Relaxed structures from a DFT study of atomic O adsorbed on hydroxylated α-Al2O3(0001), with 15.3 bridging OH per nm²

They can include metastable forms and reference structures, such as a clean host or a free molecule. Learned potentials proposed many of the starting structures, and made any amorphous part.

A slab (Al49H21O85), relaxed in r2SCAN+rVV10 with the first 35 atoms held:
155
Lattice="12.5758 0 0 -6.2879 10.891 0 0 0 24" pbc="T T F"
Al 0.001 0 5
Al 8.085 1.556 5
Al 3.594 3.112 5
Al -0.897 4.668 5
Al 7.187 6.224 5
Al 2.696 7.78 5
Al -1.796 9.335 5
O 11.002 0.59 5.137
O 1.299 1.069 5.137
O 3.871 1.453 5.137
O 6.511 2.146 5.137
O 9.383 2.625 5.137
O -0.621 3.009 5.137
O 2.019 3.702 5.137
O 4.892 4.181 5.137
O 7.464 4.565 5.137
O -2.472 5.258 5.137
O 0.401 5.737 5.137
O 2.972 6.121 5.137
O 5.612 6.814 5.137
O -4.091 7.293 5.137
O -1.519 7.677 5.137
O 1.121 8.369 5.137
O 3.994 8.848 5.137
O 6.565 9.233 5.137
O -3.37 9.925 5.137
O -0.498 10.404 5.137
O 2.074 10.789 5.137
Al 5.391 1.038 6.002
Al 0.899 2.594 6.002
Al 8.984 4.149 6.002
Al 4.492 5.705 6.002
Al 0.001 7.261 6.002
Al -4.49 8.817 6.002
Al 3.594 10.373 6.002
Al 2.696 0.52 6.282
Al 10.781 2.075 6.281
Al 6.288 3.629 6.281
Al 1.797 5.186 6.283
Al -2.691 6.742 6.281
Al 5.388 8.3 6.278
Al 0.899 9.854 6.28
O 4.276 0.064 7.281
O 6.788 0.561 7.277
O 9.596 0.935 7.278
O -0.215 1.621 7.281
O 2.298 2.113 7.28
O 5.107 2.489 7.279
O 7.869 3.179 7.281
O 10.382 3.672 7.28
O 0.616 4.044 7.279
O 3.379 4.732 7.281
O 5.891 5.226 7.277
O 8.701 5.604 7.282
O -1.115 6.288 7.283
O 1.397 6.781 7.277
O 4.209 7.156 7.281
O 6.975 7.844 7.275
O -3.092 8.335 7.283
O -0.284 8.711 7.28
O 2.474 9.402 7.273
O 4.993 9.896 7.275
O -4.773 10.267 7.278
Al 7.187 6.224 8.132
Al 0.002 0.001 8.155
Al 8.081 1.557 8.154
Al 3.595 3.109 8.155
Al -0.893 4.666 8.155
Al 2.686 7.779 8.154
Al -1.791 9.334 8.154
Al 5.388 1.036 8.615
Al 0.898 2.589 8.617
Al 8.989 4.144 8.612
Al 4.488 5.704 8.614
Al -0.002 7.26 8.618
Al -4.484 8.821 8.602
Al 3.582 10.388 8.601
O 3.783 8.751 9.432
O 6.567 9.441 9.448
O 8.357 0.122 9.459
O 11.189 0.47 9.465
O 1.112 0.954 9.471
O 3.871 1.676 9.467
O 6.694 2.032 9.471
O 9.199 2.516 9.466
O -0.622 3.231 9.465
O 2.205 3.587 9.469
O 4.711 4.076 9.469
O 7.462 4.779 9.458
O -2.292 5.147 9.475
O 0.215 5.63 9.47
O 2.972 6.343 9.461
O 5.821 6.715 9.457
O 8.291 7.197 9.493
O -1.523 7.898 9.47
O 1.306 8.248 9.474
O -3.182 9.812 9.465
O -0.679 10.295 9.467
Al 5.334 8.328 10.298
Al 2.698 0.514 10.393
Al 10.786 2.068 10.392
Al 6.286 3.615 10.403
Al 1.801 5.185 10.393
Al -2.682 6.741 10.407
Al 0.911 9.844 10.391
Al 12.549 0.004 10.743
Al 8.068 1.571 10.727
Al 3.569 3.128 10.729
Al -0.917 4.685 10.729
Al 7.185 6.187 10.68
Al 2.699 7.788 10.749
Al -1.808 9.357 10.724
O 4.278 7.328 11.512
O 6.942 0.437 11.609
O 9.612 1.092 11.56
O -0.422 1.534 11.628
O 2.44 1.992 11.606
O 5.112 2.66 11.576
O 7.658 3.093 11.627
O -2.047 3.553 11.606
O 0.625 4.212 11.57
O 3.176 4.652 11.625
O 6.036 5.138 11.591
H 3.924 5.274 11.637
O 8.699 5.778 11.583
O -1.319 6.209 11.632
O 1.57 6.662 11.624
O 6.87 7.821 11.614
O -2.955 8.234 11.606
H 7.629 8.462 11.613
O -0.272 8.872 11.569
O 2.284 9.317 11.62
O 5.168 9.735 11.584
O -4.758 10.404 11.554
O -2.215 10.874 11.628
H 4.825 0.598 11.656
H 0.335 2.144 11.655
H 8.411 3.705 11.669
H -0.57 6.829 11.661
H 3.047 9.918 11.66
H 7.324 0.158 12.444
H 2.801 1.711 12.449
H -1.681 3.277 12.449
H 4.721 7.446 12.378
H 5.513 9.324 12.408
H 9.802 1.293 12.476
H 5.286 2.901 12.485
H 0.792 4.461 12.479
H 6.338 4.954 12.483
H 8.8 6.044 12.498
H 1.961 6.382 12.456
H -2.624 7.982 12.471
H -0.099 9.111 12.479
H -4.611 10.569 12.486
O 6.389 7.844 13.018

A slab (Al49H21O85), relaxed in r2SCAN+rVV10 with the first 35 atoms held:
155
Lattice="12.5758 0 0 -6.2879 10.891 0 0 0 24" pbc="T T F"
Al 0.001 0 5
Al 8.085 1.556 5
Al 3.594 3.112 5
Al -0.897 4.668 5
Al 7.187 6.224 5
Al 2.696 7.78 5
Al -1.796 9.335 5
O 11.002 0.59 5.137
O 1.299 1.069 5.137
O 3.871 1.453 5.137
O 6.511 2.146 5.137
O 9.383 2.625 5.137
O -0.621 3.009 5.137
O 2.019 3.702 5.137
O 4.892 4.181 5.137
O 7.464 4.565 5.137
O -2.472 5.258 5.137
O 0.401 5.737 5.137
O 2.972 6.121 5.137
O 5.612 6.814 5.137
O -4.091 7.293 5.137
O -1.519 7.677 5.137
O 1.121 8.369 5.137
O 3.994 8.848 5.137
O 6.565 9.233 5.137
O -3.37 9.925 5.137
O -0.498 10.404 5.137
O 2.074 10.789 5.137
Al 5.391 1.038 6.002
Al 0.899 2.594 6.002
Al 8.984 4.149 6.002
Al 4.492 5.705 6.002
Al 0.001 7.261 6.002
Al -4.49 8.817 6.002
Al 3.594 10.373 6.002
Al 2.695 0.517 6.281
Al 10.78 2.074 6.283
Al 6.292 3.631 6.281
Al 1.795 5.188 6.278
Al -2.694 6.743 6.28
Al 5.391 8.299 6.282
Al 0.9 9.854 6.281
O 4.276 0.067 7.281
O 6.789 0.561 7.28
O 9.599 0.932 7.279
O -0.214 1.62 7.282
O 2.298 2.115 7.277
O 5.108 2.492 7.282
O 7.868 3.176 7.283
O 10.38 3.669 7.277
O 0.616 4.044 7.281
O 3.382 4.732 7.275
O 5.89 5.224 7.283
O 8.699 5.599 7.28
O -1.119 6.29 7.273
O 1.4 6.784 7.275
O 4.209 7.156 7.278
O 6.971 7.844 7.281
O -3.093 8.34 7.277
O -0.285 8.715 7.278
O 2.479 9.4 7.281
O 4.993 9.893 7.28
O -4.774 10.268 7.28
Al 3.594 3.112 8.132
Al 8.091 1.554 8.156
Al -0.907 4.667 8.154
Al 7.192 6.222 8.154
Al 2.697 7.78 8.155
Al -1.8 9.336 8.155
Al -6.285 10.888 8.155
Al 5.396 1.032 8.613
Al 0.895 2.591 8.614
Al 8.981 4.149 8.618
Al 4.5 5.709 8.602
Al -0.011 7.276 8.601
Al -4.492 8.815 8.615
Al 3.593 10.369 8.617
O 0.19 5.639 9.432
O 2.975 6.329 9.449
O 8.361 0.12 9.465
O 11.188 0.476 9.47
O 1.118 0.964 9.47
O 3.869 1.667 9.459
O 6.691 2.036 9.476
O 9.198 2.518 9.47
O -0.62 3.231 9.461
O 2.228 3.603 9.457
O 4.698 4.085 9.493
O 7.46 4.786 9.47
O -2.287 5.136 9.474
O 5.801 6.701 9.466
O 8.304 7.184 9.467
O -1.524 7.902 9.459
O 1.308 8.25 9.465
O 3.807 8.734 9.471
O 6.565 9.455 9.467
O -3.187 9.811 9.471
O -0.682 10.296 9.467
Al 1.741 5.216 10.298
Al 2.693 0.503 10.404
Al 10.784 2.074 10.394
Al 6.301 3.629 10.409
Al -2.681 6.732 10.392
Al 5.393 8.293 10.394
Al 0.906 9.848 10.392
Al 12.552 0.017 10.729
Al 8.066 1.574 10.73
Al 3.593 3.075 10.681
Al -0.894 4.676 10.749
Al 7.175 6.245 10.725
Al 2.668 7.783 10.743
Al -1.812 9.35 10.728
O 0.686 4.216 11.512
O 6.937 0.441 11.607
O 9.608 1.101 11.571
O -0.417 1.541 11.626
O 2.444 2.026 11.591
H 0.332 2.162 11.637
O 5.107 2.665 11.584
O 7.665 3.098 11.632
O -2.022 3.551 11.624
O 3.277 4.709 11.615
O 6.029 5.122 11.606
H 4.032 5.355 11.61
O 8.711 5.761 11.57
O -1.308 6.206 11.62
O 1.575 6.623 11.583
O 4.224 7.293 11.555
O 6.767 7.763 11.628
O -2.938 8.217 11.61
O -0.268 8.871 11.561
O 2.274 9.313 11.629
O 5.135 9.772 11.606
O -4.769 10.439 11.576
O -2.223 10.872 11.627
H 4.818 0.594 11.67
H 8.413 3.717 11.662
H -0.545 6.807 11.66
H 7.519 8.379 11.656
H 3.031 9.922 11.656
H 7.308 0.164 12.448
H 1.128 4.338 12.378
H 1.92 6.212 12.407
H -2.554 7.937 12.444
H 9.773 1.355 12.479
H 2.742 1.843 12.485
H 5.21 2.928 12.499
H -1.63 3.271 12.455
H 6.355 4.872 12.473
H 8.883 6.002 12.48
H 4.37 7.457 12.487
H -0.079 9.074 12.476
H 5.494 9.49 12.451
H -4.593 10.675 12.487
O 2.797 4.734 13.019

A slab (Al49H21O85), relaxed in r2SCAN+rVV10 with the first 35 atoms held:
155
Lattice="12.5758 0 0 -6.2879 10.891 0 0 0 24" pbc="T T F"
Al 0.001 0 5
Al 8.085 1.556 5
Al 3.594 3.112 5
Al -0.897 4.668 5
Al 7.187 6.224 5
Al 2.696 7.78 5
Al -1.796 9.335 5
O 11.002 0.59 5.137
O 1.299 1.069 5.137
O 3.871 1.453 5.137
O 6.511 2.146 5.137
O 9.383 2.625 5.137
O -0.621 3.009 5.137
O 2.019 3.702 5.137
O 4.892 4.181 5.137
O 7.464 4.565 5.137
O -2.472 5.258 5.137
O 0.401 5.737 5.137
O 2.972 6.121 5.137
O 5.612 6.814 5.137
O -4.091 7.293 5.137
O -1.519 7.677 5.137
O 1.121 8.369 5.137
O 3.994 8.848 5.137
O 6.565 9.233 5.137
O -3.37 9.925 5.137
O -0.498 10.404 5.137
O 2.074 10.789 5.137
Al 5.391 1.038 6.002
Al 0.899 2.594 6.002
Al 8.984 4.149 6.002
Al 4.492 5.705 6.002
Al 0.001 7.261 6.002
Al -4.49 8.817 6.002
Al 3.594 10.373 6.002
Al 2.693 0.521 6.277
Al 10.78 2.075 6.28
Al 6.289 3.632 6.282
Al 1.798 5.187 6.281
Al -2.695 6.74 6.28
Al 5.39 8.298 6.283
Al 0.901 9.854 6.28
O 4.28 0.065 7.275
O 6.789 0.556 7.282
O 9.597 0.931 7.279
O -0.221 1.623 7.273
O 2.298 2.116 7.274
O 5.108 2.488 7.277
O 7.869 3.176 7.281
O 10.381 3.672 7.277
O 0.613 4.047 7.277
O 3.377 4.733 7.281
O 5.891 5.225 7.279
O 8.7 5.601 7.279
O -1.114 6.291 7.281
O 1.4 6.784 7.28
O 4.209 7.156 7.279
O 6.972 7.843 7.281
O -3.091 8.338 7.277
O -0.282 8.716 7.282
O 2.478 9.399 7.282
O 4.99 9.892 7.277
O -4.773 10.268 7.281
Al -1.796 9.335 8.131
Al 12.567 0 8.153
Al 8.09 1.555 8.153
Al 3.595 3.112 8.154
Al -0.901 4.668 8.153
Al 7.189 6.221 8.154
Al 2.701 7.778 8.154
Al 5.398 1.041 8.601
Al 0.887 2.609 8.6
Al 8.981 4.147 8.614
Al 4.491 5.701 8.616
Al 0.006 7.256 8.611
Al -4.495 8.815 8.613
Al 3.592 10.372 8.617
O 1.088 0.971 9.43
O 3.873 1.661 9.447
O 8.358 0.119 9.468
O 11.187 0.469 9.472
O 6.699 2.033 9.464
O 9.202 2.516 9.465
O -0.626 3.234 9.457
O 2.206 3.582 9.463
O 4.705 4.066 9.469
O 7.464 4.787 9.465
O -2.289 5.144 9.469
O 0.217 5.628 9.465
O 2.971 6.343 9.463
O 5.798 6.699 9.468
O 8.304 7.187 9.468
O -1.521 7.891 9.457
O 1.301 8.259 9.474
O 3.808 8.742 9.468
O 6.565 9.454 9.46
O -3.162 9.827 9.456
O -0.692 10.308 9.492
Al 2.639 0.549 10.296
Al 10.793 2.065 10.389
Al 6.291 3.626 10.392
Al 1.804 5.18 10.39
Al -2.696 6.727 10.401
Al 5.395 8.297 10.392
Al 0.911 9.853 10.406
Al 0.003 0.009 10.747
Al 8.074 1.578 10.723
Al 3.566 3.116 10.741
Al -0.914 4.683 10.726
Al 7.162 6.24 10.727
Al 2.676 7.797 10.728
Al -1.797 9.299 10.679
O -4.705 10.44 11.51
O 4.175 0.042 11.613
O 6.928 0.455 11.604
H 4.93 0.688 11.611
O 9.61 1.093 11.568
O -0.41 1.539 11.618
O 2.472 1.956 11.581
O 5.123 2.624 11.553
O 7.666 3.095 11.626
O -2.041 3.549 11.607
O 0.63 4.204 11.558
O 3.172 4.646 11.627
O 6.033 5.104 11.604
O 8.705 5.772 11.574
O -1.324 6.205 11.625
O 1.546 6.665 11.604
O 4.218 7.323 11.569
O 6.769 7.764 11.624
O -2.946 8.25 11.589
H 7.518 8.386 11.635
O -0.284 8.89 11.582
O 2.275 9.321 11.63
O 5.163 9.774 11.622
H 0.354 2.139 11.658
H 8.418 3.711 11.654
H 3.929 5.255 11.653
H -0.571 6.817 11.666
H 3.025 9.94 11.659
H 2.817 1.544 12.406
H -1.658 3.27 12.442
H 6.393 4.822 12.448
H 1.912 6.389 12.447
H -4.262 10.561 12.376
H 7.258 0.203 12.469
H 9.783 1.332 12.478
H 5.269 2.788 12.485
H 0.822 4.402 12.474
H 8.879 6.012 12.484
H 4.385 7.572 12.477
H -2.644 8.064 12.481
H -0.182 9.155 12.497
H 5.553 9.494 12.454
O 3.692 0.066 13.015

A slab (Al49H21O85, net moment 2 μB), relaxed in r2SCAN+rVV10 with the first 35 atoms held:
155
Lattice="12.5758 0 0 -6.2879 10.891 0 0 0 24" pbc="T T F"
Al 0.001 0 5
Al 8.085 1.556 5
Al 3.594 3.112 5
Al -0.897 4.668 5
Al 7.187 6.224 5
Al 2.696 7.78 5
Al -1.796 9.335 5
O 11.002 0.59 5.137
O 1.299 1.069 5.137
O 3.871 1.453 5.137
O 6.511 2.146 5.137
O 9.383 2.625 5.137
O -0.621 3.009 5.137
O 2.019 3.702 5.137
O 4.892 4.181 5.137
O 7.464 4.565 5.137
O -2.472 5.258 5.137
O 0.401 5.737 5.137
O 2.972 6.121 5.137
O 5.612 6.814 5.137
O -4.091 7.293 5.137
O -1.519 7.677 5.137
O 1.121 8.369 5.137
O 3.994 8.848 5.137
O 6.565 9.233 5.137
O -3.37 9.925 5.137
O -0.498 10.404 5.137
O 2.074 10.789 5.137
Al 5.391 1.038 6.002
Al 0.899 2.594 6.002
Al 8.984 4.149 6.002
Al 4.492 5.705 6.002
Al 0.001 7.261 6.002
Al -4.49 8.817 6.002
Al 3.594 10.373 6.002
Al 2.696 0.519 6.282
Al 10.78 2.075 6.281
Al 6.289 3.63 6.28
Al 1.797 5.187 6.282
Al -2.693 6.743 6.281
Al 5.389 8.299 6.28
Al 0.899 9.854 6.281
O 4.275 0.065 7.281
O 6.788 0.56 7.278
O 9.597 0.934 7.279
O -0.216 1.622 7.281
O 2.298 2.115 7.279
O 5.106 2.489 7.279
O 7.869 3.177 7.281
O 10.382 3.671 7.279
O 0.615 4.045 7.279
O 3.378 4.732 7.281
O 5.891 5.226 7.277
O 8.7 5.601 7.278
O -1.115 6.289 7.281
O 1.398 6.782 7.278
O 4.208 7.156 7.279
O 6.971 7.845 7.279
O -3.092 8.338 7.279
O -0.284 8.712 7.279
O 2.478 9.401 7.279
O 4.993 9.895 7.278
O -4.775 10.268 7.28
Al 7.187 6.222 8.141
Al 0.001 0 8.152
Al 8.085 1.555 8.152
Al 3.595 3.11 8.152
Al -0.895 4.667 8.153
Al 2.693 7.778 8.153
Al -1.794 9.334 8.153
Al 5.387 1.038 8.612
Al 0.897 2.594 8.613
Al 8.984 4.147 8.611
Al 4.488 5.706 8.612
Al -0.002 7.262 8.613
Al -4.491 8.819 8.61
Al 3.588 10.377 8.609
O 8.359 0.122 9.462
O 11.187 0.477 9.467
O 1.113 0.963 9.469
O 3.87 1.677 9.465
O 6.693 2.034 9.468
O 9.197 2.519 9.466
O -0.622 3.232 9.464
O 2.204 3.59 9.468
O 4.708 4.078 9.468
O 7.462 4.784 9.461
O -2.289 5.146 9.47
O 0.214 5.631 9.467
O 2.97 6.344 9.462
O 5.804 6.703 9.463
O 8.302 7.186 9.466
O -1.521 7.9 9.465
O 1.305 8.255 9.469
O 3.801 8.744 9.457
O 6.563 9.454 9.462
O -3.187 9.813 9.47
O -0.684 10.299 9.466
Al 2.697 0.517 10.39
Al 10.781 2.072 10.389
Al 6.287 3.625 10.391
Al 1.799 5.186 10.389
Al -2.688 6.741 10.394
Al 5.374 8.304 10.364
Al 0.902 9.851 10.388
Al 12.555 0.018 10.728
Al 8.063 1.575 10.723
Al 3.57 3.133 10.724
Al -0.919 4.687 10.724
Al 7.178 6.221 10.7
Al 2.68 7.798 10.733
Al -1.817 9.356 10.725
O 4.233 7.329 11.547
O 6.936 0.444 11.608
O 9.603 1.1 11.568
O -0.423 1.539 11.63
O 2.447 1.998 11.611
O 5.112 2.662 11.572
O 7.661 3.098 11.626
O -2.046 3.555 11.608
O 0.623 4.211 11.569
O 3.171 4.655 11.626
O 6.047 5.124 11.615
H 3.921 5.273 11.644
O 8.706 5.771 11.571
O -1.318 6.21 11.628
O 1.554 6.667 11.614
O 6.798 7.78 11.581
O -2.946 8.225 11.613
O -0.277 8.877 11.568
O 2.272 9.323 11.624
O 5.135 9.774 11.592
H 3.028 9.934 11.649
O -4.767 10.429 11.572
O -2.218 10.877 11.628
H 4.824 0.599 11.652
H 0.329 2.155 11.654
H 8.416 3.71 11.653
H -0.564 6.824 11.65
H 7.551 8.396 11.675
H 7.325 0.161 12.439
H 2.839 1.717 12.44
H -1.662 3.277 12.443
H 6.442 4.851 12.447
H 1.944 6.387 12.446
H -2.56 7.943 12.445
H 9.769 1.354 12.476
H 5.278 2.922 12.478
H 0.79 4.466 12.475
H 8.836 6.034 12.482
H 4.495 7.486 12.461
H -0.104 9.124 12.476
H 5.43 9.488 12.459
H -4.607 10.693 12.478
O 6.145 7.323 13.628

A slab (Al49H21O85), relaxed in r2SCAN+rVV10 with the first 35 atoms held:
155
Lattice="12.5758 0 0 -6.2879 10.891 0 0 0 24" pbc="T T F"
Al 0.001 0 5
Al 8.085 1.556 5
Al 3.594 3.112 5
Al -0.897 4.668 5
Al 7.187 6.224 5
Al 2.696 7.78 5
Al -1.796 9.335 5
O 11.002 0.59 5.137
O 1.299 1.069 5.137
O 3.871 1.453 5.137
O 6.511 2.146 5.137
O 9.383 2.625 5.137
O -0.621 3.009 5.137
O 2.019 3.702 5.137
O 4.892 4.181 5.137
O 7.464 4.565 5.137
O -2.472 5.258 5.137
O 0.401 5.737 5.137
O 2.972 6.121 5.137
O 5.612 6.814 5.137
O -4.091 7.293 5.137
O -1.519 7.677 5.137
O 1.121 8.369 5.137
O 3.994 8.848 5.137
O 6.565 9.233 5.137
O -3.37 9.925 5.137
O -0.498 10.404 5.137
O 2.074 10.789 5.137
Al 5.391 1.038 6.002
Al 0.899 2.594 6.002
Al 8.984 4.149 6.002
Al 4.492 5.705 6.002
Al 0.001 7.261 6.002
Al -4.49 8.817 6.002
Al 3.594 10.373 6.002
Al 2.695 0.521 6.282
Al 10.779 2.076 6.283
Al 6.288 3.629 6.282
Al 1.798 5.186 6.284
Al -2.696 6.74 6.28
Al 5.39 8.3 6.278
Al 0.901 9.855 6.282
O 4.271 0.056 7.288
O 6.788 0.557 7.277
O 9.597 0.934 7.278
O -0.216 1.628 7.28
O 2.297 2.118 7.279
O 5.104 2.484 7.281
O 7.868 3.175 7.28
O 10.38 3.674 7.279
O 0.615 4.051 7.282
O 3.376 4.731 7.285
O 5.886 5.221 7.272
O 8.696 5.599 7.276
O -1.112 6.289 7.277
O 1.403 6.782 7.283
O 4.206 7.156 7.275
O 6.965 7.843 7.268
O -3.095 8.337 7.277
O -0.276 8.711 7.273
O 2.482 9.401 7.28
O 4.995 9.899 7.274
O -4.773 10.27 7.278
Al 7.177 6.217 8.143
Al 0.001 0.011 8.158
Al 8.085 1.554 8.155
Al 3.594 3.105 8.163
Al -0.901 4.67 8.151
Al 2.703 7.782 8.151
Al -1.786 9.321 8.154
Al 5.384 1.034 8.621
Al 0.897 2.602 8.62
Al 8.976 4.151 8.617
Al 4.485 5.694 8.611
Al 0.008 7.268 8.61
Al -4.508 8.818 8.596
Al 3.6 10.38 8.615
O 5.787 6.695 9.449
O 8.267 7.184 9.432
O -1.518 7.9 9.44
O 6.561 9.46 9.437
O 8.367 0.12 9.464
O 11.191 0.484 9.468
O 1.113 0.971 9.463
O 3.861 1.671 9.47
O 6.696 2.027 9.47
O 9.201 2.522 9.466
O -0.625 3.253 9.464
O 2.199 3.598 9.48
O 4.702 4.07 9.473
O 7.45 4.781 9.457
O -2.295 5.164 9.467
O 0.213 5.648 9.48
O 2.979 6.348 9.475
O 1.318 8.26 9.47
O 3.825 8.745 9.466
O -3.201 9.804 9.472
O -0.677 10.288 9.465
Al 2.687 0.519 10.435
Al 10.791 2.083 10.393
Al 6.287 3.621 10.399
Al 1.805 5.192 10.413
Al -2.736 6.766 10.391
Al 5.435 8.307 10.367
Al 0.913 9.853 10.391
Al 0 0.027 10.735
Al 8.073 1.58 10.729
Al 3.567 3.12 10.745
Al -0.936 4.72 10.725
Al 7.159 6.227 10.72
Al 2.711 7.808 10.717
Al -1.803 9.346 10.736
O 6.95 0.434 11.603
H 4.833 0.614 11.632
O 9.617 1.105 11.568
O -0.423 1.558 11.614
O 2.419 2.003 11.599
O 5.114 2.65 11.57
O 7.661 3.096 11.625
O -2.05 3.582 11.602
O 0.601 4.261 11.585
O 3.169 4.648 11.64
O 6.032 5.106 11.619
O 8.703 5.774 11.561
O -1.335 6.287 11.62
O 1.587 6.69 11.616
O 4.269 7.329 11.591
O 6.804 7.773 11.574
O -2.936 8.211 11.559
O -0.261 8.854 11.571
O 2.299 9.319 11.63
O 5.17 9.773 11.609
O -4.763 10.496 11.615
O -2.197 10.878 11.605
H 0.343 2.154 11.662
H 8.398 3.731 11.672
H 3.931 5.25 11.681
H -0.632 6.962 11.656
H -4.595 9.549 11.724
H 3.033 9.957 11.656
H 5.591 9.532 12.44
H 7.297 0.17 12.457
H 9.798 1.331 12.48
H 2.641 1.659 12.468
H 5.283 2.863 12.487
H -1.713 3.336 12.466
H 0.769 4.471 12.503
H 6.421 4.846 12.458
H 8.786 6.141 12.461
H 1.925 6.427 12.475
H 4.387 7.649 12.487
H -0.142 9.077 12.494
H 7.607 7.566 13.247
H -3.524 7.841 13.468
O 8.324 7.341 13.87

A slab (Al49H21O85, net moment 2 μB), relaxed in r2SCAN+rVV10 with the first 35 atoms held:
155
Lattice="12.5758 0 0 -6.2879 10.891 0 0 0 24" pbc="T T F"
Al 0.001 0 5
Al 8.085 1.556 5
Al 3.594 3.112 5
Al -0.897 4.668 5
Al 7.187 6.224 5
Al 2.696 7.78 5
Al -1.796 9.335 5
O 11.002 0.59 5.137
O 1.299 1.069 5.137
O 3.871 1.453 5.137
O 6.511 2.146 5.137
O 9.383 2.625 5.137
O -0.621 3.009 5.137
O 2.019 3.702 5.137
O 4.892 4.181 5.137
O 7.464 4.565 5.137
O -2.472 5.258 5.137
O 0.401 5.737 5.137
O 2.972 6.121 5.137
O 5.612 6.814 5.137
O -4.091 7.293 5.137
O -1.519 7.677 5.137
O 1.121 8.369 5.137
O 3.994 8.848 5.137
O 6.565 9.233 5.137
O -3.37 9.925 5.137
O -0.498 10.404 5.137
O 2.074 10.789 5.137
Al 5.391 1.038 6.002
Al 0.899 2.594 6.002
Al 8.984 4.149 6.002
Al 4.492 5.705 6.002
Al 0.001 7.261 6.002
Al -4.49 8.817 6.002
Al 3.594 10.373 6.002
Al 2.695 0.521 6.284
Al 10.78 2.076 6.282
Al 6.288 3.628 6.28
Al 1.797 5.186 6.282
Al -2.693 6.741 6.28
Al 5.388 8.3 6.278
Al 0.901 9.855 6.279
O 4.271 0.057 7.289
O 6.789 0.56 7.276
O 9.598 0.935 7.277
O -0.216 1.626 7.28
O 2.297 2.115 7.279
O 5.104 2.486 7.281
O 7.868 3.178 7.279
O 10.38 3.675 7.278
O 0.616 4.048 7.279
O 3.377 4.731 7.285
O 5.885 5.221 7.272
O 8.694 5.607 7.281
O -1.112 6.289 7.278
O 1.402 6.782 7.28
O 4.207 7.156 7.276
O 6.967 7.845 7.274
O -3.096 8.338 7.283
O -0.277 8.712 7.272
O 2.481 9.403 7.278
O 4.996 9.897 7.278
O -4.774 10.267 7.285
Al 7.171 6.219 8.135
Al 2.698 7.781 8.147
Al -1.783 9.321 8.147
Al 0.001 0.011 8.159
Al 8.086 1.556 8.153
Al 3.592 3.106 8.162
Al -0.895 4.668 8.156
Al 5.386 1.039 8.616
Al 0.896 2.599 8.621
Al 8.984 4.149 8.612
Al 4.481 5.695 8.611
Al 0.006 7.261 8.613
Al -4.501 8.823 8.6
Al 3.597 10.384 8.609
O -1.511 7.907 9.446
O 8.368 0.123 9.462
O 11.194 0.478 9.466
O 1.114 0.964 9.465
O 3.866 1.675 9.469
O 6.697 2.03 9.468
O 9.202 2.522 9.464
O -0.623 3.248 9.463
O 2.203 3.595 9.475
O 4.706 4.072 9.473
O 7.454 4.782 9.454
O -2.294 5.161 9.463
O 0.215 5.641 9.474
O 2.977 6.347 9.472
O 5.787 6.694 9.454
O 8.27 7.2 9.468
O 1.314 8.259 9.467
O 3.811 8.746 9.458
O 6.565 9.444 9.461
O -3.197 9.802 9.493
O -0.669 10.296 9.459
Al 5.388 8.31 10.347
Al 2.692 0.528 10.431
Al 10.795 2.083 10.393
Al 6.286 3.616 10.393
Al 1.797 5.188 10.403
Al -2.711 6.756 10.386
Al 0.922 9.854 10.391
Al 0 0.021 10.739
Al 8.076 1.582 10.726
Al 3.568 3.127 10.742
Al -0.934 4.724 10.734
Al 7.171 6.2 10.694
Al 2.689 7.797 10.716
Al -1.77 9.375 10.716
O -3.022 8.288 11.492
O 6.952 0.44 11.603
H 4.833 0.629 11.645
O 9.615 1.106 11.567
O -0.422 1.551 11.614
O 2.422 2.011 11.595
O 5.117 2.658 11.571
O 7.663 3.103 11.621
O -2.051 3.576 11.6
O 0.604 4.249 11.581
O 3.169 4.652 11.637
O 6.04 5.117 11.622
O 8.703 5.795 11.562
O -1.352 6.275 11.616
O 1.573 6.68 11.616
O 4.254 7.339 11.594
O 6.732 7.732 11.615
O -0.265 8.866 11.572
O 2.296 9.318 11.623
O 5.155 9.776 11.602
H 3.04 9.944 11.646
O -4.761 10.511 11.629
O -2.19 10.887 11.608
H 0.339 2.153 11.661
H 8.411 3.725 11.663
H 3.928 5.258 11.677
H -0.613 6.905 11.656
H -4.495 9.595 11.777
H 7.317 0.171 12.449
H 5.557 9.546 12.443
H 9.794 1.341 12.477
H 2.645 1.669 12.464
H 5.283 2.88 12.486
H -1.7 3.32 12.455
H 0.775 4.472 12.495
H 6.442 4.843 12.452
H 8.804 6.123 12.469
H 1.942 6.397 12.456
H 4.325 7.703 12.478
H -0.127 9.103 12.489
H 7.689 7.603 13.248
H -3.535 7.856 13.874
O 8.27 7.285 13.96
